Relaxed surfaces of HfLa2N3 (P4/nmm)

Miller indices refer to the conventional cell with roughly a = 3.9 Å, c = 13.7 Å. A slab's termination, or an adsorbate's site, needn't be the most stable one. Unless it was free, the lattice is the bulk crystal's, which may come from another functional.

A (100) slab (6 Hf, 12 La and 18 N atoms), relaxed in r2SCAN:
36
Lattice="3.9037 0 0 0 13.5883 0 0 0 25.3991" pbc="T T F"
N 0.976 6.446 7.6
Hf 2.928 5.672 7.731
La 2.928 10.217 7.842
La 2.928 1.113 8.02
N 2.928 3.743 8.287
N 2.928 12.286 8.432
N 0.976 9.546 9.369
N 0.976 1.259 9.521
Hf 0.976 7.473 9.479
N 2.928 6.589 9.6
La 0.976 3.669 9.787
La 0.976 12.328 10.01
N 0.976 6.947 11.625
Hf 2.928 6.04 11.692
La 2.928 9.855 11.743
La 2.928 1.259 11.815
N 2.928 4.023 11.816
N 2.928 12.181 11.875
N 0.976 1.407 13.524
N 0.976 9.566 13.583
La 0.976 12.329 13.584
La 0.976 3.734 13.656
Hf 0.976 7.548 13.707
N 2.928 6.642 13.774
La 2.928 1.26 15.389
La 2.928 9.92 15.612
N 0.976 6.999 15.799
Hf 2.928 6.116 15.92
N 2.928 12.329 15.878
N 2.928 4.042 16.03
N 0.976 1.303 16.968
N 0.976 9.845 17.112
La 0.976 12.475 17.379
La 0.976 3.371 17.557
Hf 0.976 7.916 17.668
N 2.928 7.143 17.799

A (100) slab with La2 beyond the crystal's formula (12 Hf, 26 La and 36 N atoms), relaxed in r2SCAN:
74
Lattice="3.9037 0 0 0 27.1765 0 0 0 27.351" pbc="T T F"
N 0.976 20.072 7.564
Hf 2.928 19.297 7.723
La 2.928 23.743 7.864
La 2.928 0.95 8.119
La 2.928 15.038 8.125
N 2.928 17.364 8.305
N 2.928 25.868 8.412
N 0.976 23.152 9.328
Hf 0.976 21.087 9.462
N 2.928 6.974 9.605
N 0.976 14.967 9.637
N 2.928 20.202 9.577
N 0.976 1.226 9.729
Hf 0.976 7.78 9.704
La 0.976 3.617 9.849
La 0.976 17.392 9.933
La 0.976 12.193 9.973
La 0.976 25.863 10.047
N 0.976 9.711 10.224
N 2.928 4.028 11.563
Hf 2.928 6.078 11.558
N 0.976 6.937 11.61
N 2.928 12.24 11.622
N 0.976 20.624 11.592
Hf 2.928 19.713 11.682
La 2.928 1.302 11.786
La 2.928 9.823 11.775
La 2.928 14.83 11.791
N 2.928 17.694 11.818
La 2.928 23.48 11.765
N 2.928 25.763 11.877
N 0.976 1.368 13.675
La 0.976 3.693 13.675
N 2.928 6.641 13.675
Hf 0.976 7.52 13.675
N 0.976 9.524 13.675
La 0.976 12.392 13.675
N 0.976 14.907 13.675
La 0.976 17.268 13.675
N 2.928 20.465 13.675
Hf 0.976 21.25 13.675
N 0.976 23.27 13.675
La 0.976 25.951 13.675
N 2.928 17.694 15.533
N 2.928 25.763 15.474
La 2.928 1.302 15.565
La 2.928 9.823 15.576
La 2.928 14.83 15.56
La 2.928 23.48 15.586
N 0.976 6.937 15.741
N 2.928 12.24 15.729
Hf 2.928 19.713 15.669
N 2.928 4.028 15.788
Hf 2.928 6.078 15.793
N 0.976 20.624 15.759
N 0.976 9.711 17.127
La 0.976 25.863 17.304
La 0.976 12.193 17.378
La 0.976 17.392 17.418
La 0.976 3.617 17.502
N 0.976 1.226 17.622
Hf 0.976 7.78 17.647
N 2.928 6.974 17.746
N 0.976 14.967 17.714
N 2.928 20.202 17.774
Hf 0.976 21.087 17.889
N 0.976 23.152 18.023
N 2.928 25.868 18.939
N 2.928 17.364 19.045
La 2.928 0.95 19.232
La 2.928 15.038 19.226
La 2.928 23.743 19.487
Hf 2.928 19.297 19.628
N 0.976 20.072 19.787

A (100) slab with HfN beyond the crystal's formula (12 Hf, 22 La and 34 N atoms), relaxed in r2SCAN:
68
Lattice="7.8073 0 0 0 13.5883 0 0 0 25.3991" pbc="T T F"
N 2.913 7.098 7.639
N 6.85 7.096 7.648
Hf 4.882 7.827 7.801
Hf 0.978 7.909 7.776
La 0.976 3.492 7.964
La 4.88 12.101 8.027
La 0.972 12.389 8.021
N 0.968 9.85 8.324
N 4.89 9.785 8.345
N 0.974 1.327 8.416
Hf 2.895 6.072 9.546
N 2.95 12.266 9.541
N 6.805 12.261 9.541
Hf 6.868 6.086 9.558
N 4.876 6.889 9.645
N 2.623 4.041 9.694
N 7.141 4.057 9.707
N 0.984 7.045 9.655
La 2.891 9.877 9.9
La 6.872 9.87 9.892
La 2.848 1.241 9.981
La 6.904 1.254 9.966
N 6.835 6.758 11.644
N 0.969 1.344 11.7
N 4.881 1.424 11.713
La 4.87 3.726 11.652
La 0.986 3.774 11.693
N 2.925 6.673 11.653
Hf 0.995 7.569 11.736
Hf 4.861 7.566 11.701
N 4.824 9.578 11.844
La 0.977 12.317 11.841
La 4.878 12.347 11.799
N 1.029 9.58 11.878
N 6.779 4.008 13.522
La 2.929 1.241 13.6
La 6.831 1.271 13.558
N 2.983 4.01 13.555
Hf 2.946 6.022 13.698
Hf 6.812 6.019 13.663
N 4.882 6.915 13.747
La 6.821 9.814 13.706
La 2.938 9.862 13.748
N 2.926 12.164 13.686
N 6.838 12.245 13.699
N 0.972 6.83 13.755
La 0.903 12.334 15.433
La 4.959 12.347 15.419
La 0.935 3.718 15.507
La 4.916 3.711 15.499
N 6.823 6.543 15.744
N 0.666 9.532 15.692
N 5.185 9.547 15.705
N 2.931 6.699 15.754
Hf 0.939 7.502 15.842
N 1.003 1.328 15.858
N 4.857 1.322 15.858
Hf 4.912 7.517 15.853
N 6.833 12.261 16.983
N 6.839 3.738 17.075
N 2.917 3.804 17.054
La 6.836 1.199 17.378
La 2.927 1.487 17.372
La 6.831 10.096 17.435
Hf 6.83 5.679 17.623
Hf 2.925 5.761 17.599
N 0.957 6.493 17.751
N 4.894 6.491 17.76

A (100) slab with La2 beyond the crystal's formula (12 Hf, 26 La and 36 N atoms), relaxed in r2SCAN:
74
Lattice="3.9037 0 0 0 27.1765 0 0 0 29.3028" pbc="T T F"
La 2.928 1.207 8.341
N 2.928 7.122 9.582
N 2.928 20.649 9.576
Hf 0.976 7.92 9.694
Hf 0.976 21.43 9.724
N 0.976 1.289 9.771
La 0.976 16.933 9.779
La 0.976 3.739 9.859
La 0.976 12.466 9.934
La 0.976 25.817 10.044
N 0.976 9.856 10.216
N 0.976 23.33 10.335
N 0.976 14.871 10.368
N 2.928 17.562 11.329
N 2.928 12.324 11.439
Hf 2.928 19.634 11.448
Hf 2.928 6.206 11.539
N 2.928 4.15 11.582
N 0.976 7.084 11.596
N 0.976 20.496 11.579
La 2.928 9.943 11.732
La 2.928 1.314 11.757
N 2.928 25.793 11.763
La 2.928 14.824 11.946
La 2.928 23.421 11.865
La 0.976 3.725 13.572
N 2.928 6.809 13.619
N 2.928 20.191 13.578
N 0.976 1.355 13.749
Hf 0.976 7.655 13.681
La 0.976 17.273 13.673
Hf 0.976 21.083 13.665
N 0.976 9.663 13.786
La 0.976 12.338 13.764
N 0.976 14.968 13.816
N 0.976 23.097 13.842
La 0.976 25.95 13.756
La 2.928 1.226 15.547
N 2.928 4.079 15.461
N 2.928 12.209 15.486
La 2.928 14.838 15.539
N 2.928 17.513 15.517
Hf 2.928 6.093 15.638
La 2.928 9.904 15.63
Hf 2.928 19.521 15.621
N 2.928 25.821 15.554
N 0.976 6.986 15.725
N 0.976 20.367 15.684
La 2.928 23.452 15.731
La 0.976 3.755 17.438
La 0.976 12.352 17.357
N 0.976 1.383 17.539
La 0.976 25.863 17.546
La 0.976 17.234 17.571
N 2.928 6.681 17.724
N 2.928 20.092 17.707
N 0.976 23.026 17.721
Hf 0.976 20.971 17.764
Hf 0.976 7.543 17.854
N 0.976 14.853 17.864
N 0.976 9.615 17.974
N 2.928 12.305 18.935
N 2.928 3.847 18.968
N 2.928 17.32 19.087
La 2.928 1.36 19.259
La 2.928 14.711 19.368
La 2.928 23.438 19.443
La 2.928 10.243 19.524
N 2.928 25.888 19.531
Hf 2.928 5.746 19.579
Hf 2.928 19.257 19.609
N 0.976 6.527 19.727
N 0.976 20.055 19.721
La 0.976 25.97 20.962

A (100) slab with La4N2 beyond the crystal's formula (5 Hf, 14 La and 17 N atoms), relaxed in r2SCAN:
36
Lattice="3.9037 0 0 0 13.5883 0 0 0 27.351" pbc="T T F"
La 2.928 10.115 7.975
La 2.928 0.963 8.132
N 2.928 12.301 8.405
N 2.928 6.846 9.549
Hf 0.976 7.633 9.604
N 0.976 1.294 9.707
N 0.976 9.665 9.82
La 0.976 3.656 9.871
La 0.976 12.299 10.055
N 2.928 4.018 11.58
Hf 2.928 6.073 11.574
N 0.976 6.957 11.591
La 2.928 1.322 11.814
La 2.928 9.829 11.768
N 2.928 12.161 11.889
N 0.976 1.34 13.675
La 0.976 3.724 13.675
N 2.928 6.639 13.675
Hf 0.976 7.515 13.675
N 0.976 9.538 13.675
La 0.976 12.351 13.675
La 2.928 1.322 15.537
N 2.928 12.161 15.462
La 2.928 9.829 15.583
N 2.928 4.018 15.771
Hf 2.928 6.073 15.777
N 0.976 6.957 15.76
La 0.976 12.299 17.296
La 0.976 3.656 17.48
N 0.976 9.665 17.531
N 0.976 1.294 17.644
Hf 0.976 7.633 17.747
N 2.928 6.846 17.802
N 2.928 12.301 18.946
La 2.928 0.963 19.219
La 2.928 10.115 19.376

A (100) slab with La6N2 beyond the crystal's formula (10 Hf, 26 La and 32 N atoms), relaxed in r2SCAN:
68
Lattice="3.9037 0 0 0 27.1765 0 0 0 27.351" pbc="T T F"
La 0.976 17.074 7.972
La 0.976 12.638 8.126
La 0.976 25.947 8.34
N 0.976 14.891 8.399
N 0.976 6.636 9.603
Hf 2.928 19.56 9.609
N 0.976 20.361 9.552
Hf 2.928 5.83 9.703
N 2.928 12.312 9.706
N 2.928 17.526 9.807
N 2.928 25.905 9.786
La 2.928 9.955 9.864
La 2.928 23.441 9.886
La 2.928 1.388 9.98
La 2.928 14.888 10.051
N 2.928 3.905 10.226
N 2.928 6.667 11.61
Hf 0.976 7.523 11.559
N 0.976 9.575 11.561
N 2.928 20.217 11.598
Hf 0.976 21.1 11.599
N 0.976 1.388 11.727
N 0.976 23.146 11.671
La 0.976 3.78 11.771
La 0.976 12.28 11.807
La 0.976 17.343 11.767
La 0.976 25.887 11.758
N 0.976 15.014 11.884
La 2.928 1.182 13.675
N 2.928 4.082 13.675
Hf 2.928 6.083 13.675
N 0.976 6.961 13.675
La 2.928 9.892 13.675
N 2.928 12.254 13.675
La 2.928 14.829 13.675
N 2.928 17.613 13.675
Hf 2.928 19.634 13.675
N 0.976 20.482 13.675
La 2.928 23.478 13.675
N 2.928 25.845 13.675
La 0.976 12.28 15.544
N 0.976 15.014 15.467
N 0.976 1.388 15.624
La 0.976 3.78 15.58
La 0.976 17.343 15.584
La 0.976 25.887 15.593
N 2.928 6.667 15.741
N 0.976 23.146 15.68
Hf 0.976 7.523 15.792
N 0.976 9.575 15.79
N 2.928 20.217 15.752
Hf 0.976 21.1 15.752
N 2.928 3.905 17.125
La 2.928 14.888 17.3
La 2.928 1.388 17.371
La 2.928 9.955 17.487
N 2.928 17.526 17.544
La 2.928 23.441 17.465
Hf 2.928 5.83 17.648
N 2.928 12.312 17.645
N 2.928 25.905 17.565
N 0.976 6.636 17.748
Hf 2.928 19.56 17.742
N 0.976 20.361 17.799
N 0.976 14.891 18.952
La 0.976 25.947 19.011
La 0.976 12.638 19.225
La 0.976 17.074 19.379

A (100) slab with HfN beyond the crystal's formula (6 Hf, 10 La and 16 N atoms), relaxed in r2SCAN:
32
Lattice="3.9037 0 0 0 13.5883 0 0 0 25.3991" pbc="T T F"
N 2.928 6.999 7.679
Hf 0.976 7.728 7.813
La 0.976 12.052 8.091
N 0.976 9.712 8.325
Hf 2.928 5.919 9.583
N 2.928 12.158 9.601
N 0.976 6.798 9.667
La 2.928 1.413 9.946
La 2.928 9.745 9.908
N 2.928 3.94 10.118
N 0.976 1.368 11.583
La 0.976 3.814 11.695
N 2.928 6.691 11.653
Hf 0.976 7.518 11.691
La 0.976 12.367 11.747
N 0.976 9.531 11.751
N 2.928 4.057 13.648
La 2.928 1.222 13.652
Hf 2.928 6.07 13.708
N 0.976 6.898 13.746
La 2.928 9.774 13.705
N 2.928 12.22 13.817
N 0.976 9.648 15.281
La 0.976 3.844 15.491
La 0.976 12.175 15.453
N 2.928 6.79 15.733
N 0.976 1.43 15.798
Hf 0.976 7.669 15.817
N 2.928 3.877 17.075
La 2.928 1.536 17.308
Hf 2.928 5.861 17.587
N 0.976 6.589 17.72
